Relaxed crystal structures

Ca6Si2N (Fm-3m), relaxed in r2SCAN+rVV10:
{"group": "Fm-3m", "cell": {"a": 9.559}, "sites": [["Ca", "24e", 0.2416, 0, 0], ["Si", "8c", 0.25, 0.25, 0.25], ["N", "4a", 0, 0, 0]]}

TlInSiF6 (Fm-3m), relaxed in r2SCAN+rVV10:
{"group": "Fm-3m", "cell": {"a": 16.679}, "sites": [["In", "32f", 0.125, 0.125, 0.125], ["Tl", "32f", 0.375, 0.375, 0.375], ["Si", "4a", 0, 0, 0], ["Si", "4b", 0.5, 0.5, 0.5], ["Si", "24d", 0, 0.25, 0.25], ["F", "24e", 0.1019, 0, 0], ["F", "24e", 0.3981, 0, 0], ["F", "48g", 0.1019, 0.25, 0.25], ["F", "96j", 0, 0.1481, 0.25]]}

CaSiF6 (Fm-3m), relaxed in r2SCAN+rVV10:
{"group": "Fm-3m", "cell": {"a": 7.841}, "sites": [["Ca", "4b", 0.5, 0.5, 0.5], ["Si", "4a", 0, 0, 0], ["F", "24e", 0.2155, 0, 0]]}

TlInSiF6 (Fm-3m), relaxed in r2SCAN+rVV10:
{"group": "Fm-3m", "cell": {"a": 16.693}, "sites": [["In", "32f", 0.1248, 0.1248, 0.1248], ["Tl", "32f", 0.3749, 0.3749, 0.3749], ["Si", "8c", 0.25, 0.25, 0.25], ["Si", "24e", 0.2499, 0, 0], ["F", "24e", 0.148, 0, 0], ["F", "24e", 0.3517, 0, 0], ["F", "48g", 0.1482, 0.25, 0.25], ["F", "96j", 0, 0.1018, 0.2498]]}

TlInSiF6 (Fmm2), relaxed in r2SCAN+rVV10:
{"group": "Fmm2", "cell": {"a": 6.09, "b": 7.192, "c": 13.017}, "sites": [["In", "4a", 0, 0, 0.341], ["Tl", "4a", 0, 0, 0.6689], ["Si", "4a", 0, 0, -0.0084], ["F", "8c", 0, 0.1644, 0.0826], ["F", "8c", 0, 0.1641, 0.8971], ["F", "8d", 0.281, 0, -0.0105]]}

TlInSiF6 (Cmme), relaxed in r2SCAN+rVV10:
{"group": "Cmme", "cell": {"a": 6.122, "b": 7.238, "c": 12.946}, "sites": [["In", "4g", 0, 0.25, 0.9063], ["Tl", "4g", 0, 0.25, 0.5799], ["Si", "4g", 0, 0.25, 0.253], ["F", "8m", 0, 0.4116, 0.348], ["F", "8m", 0, 0.415, 0.1613], ["F", "8n", 0.2794, 0.25, 0.2524]]}
